Relaxed surfaces of BiTi6S13Cl (R3)

Miller indices refer to the conventional cell with roughly a = 9.0 Å, c = 18.4 Å. A slab's termination, or an adsorbate's site, needn't be the most stable one. Unless it was free, the lattice is the bulk crystal's, which may come from another functional.

A (0001) slab (2 Bi, 2 Cl, 26 S and 12 Ti atoms), relaxed in r2SCAN+rVV10 with the first 21 atoms held:
42
Lattice="9.2003 0 0 -4.6002 7.9677 0 0 0 25.2609" pbc="T T F"
S 0.704 1.862 10.145
Cl 0 5.312 10.142
S -3.34 6.427 10.145
S 2.636 7.647 10.145
S 3.857 0.47 10.273
S 6.865 3.105 10.273
S 3.079 4.393 10.273
Bi 4.6 2.656 11.42
S 0 5.312 13.841
S 3.915 0.785 13.925
S 0.647 1.948 13.885
S 6.563 2.998 13.925
S 3.323 4.185 13.925
S -3.236 6.433 13.885
S 2.589 7.554 13.885
Ti 5.996 0.966 15.192
Ti 2.439 2.292 15.192
Ti -0.592 3.41 15.194
Ti 5.366 4.71 15.192
Ti 1.942 5.75 15.194
Ti -1.351 6.775 15.194
S 0 0 7.352
S 5.96 1.136 7.408
S 2.604 2.239 7.408
S -0.686 3.436 7.429
S 5.237 4.594 7.408
S 1.968 5.656 7.429
S -1.282 6.844 7.429
Ti 1.95 0.418 8.693
Ti 7.863 1.48 8.693
Ti 1.375 3.619 8.662
Ti -2.154 4.968 8.662
Ti 3.987 6.07 8.693
Ti 0.779 7.349 8.662
S 1.266 3.776 16.643
S -1.963 4.984 16.643
S 0.697 7.176 16.643
Cl 4.6 2.656 16.652
S 2.258 0.448 16.811
S 7.684 1.731 16.811
S 3.859 5.789 16.811
Bi 0 0 17.857
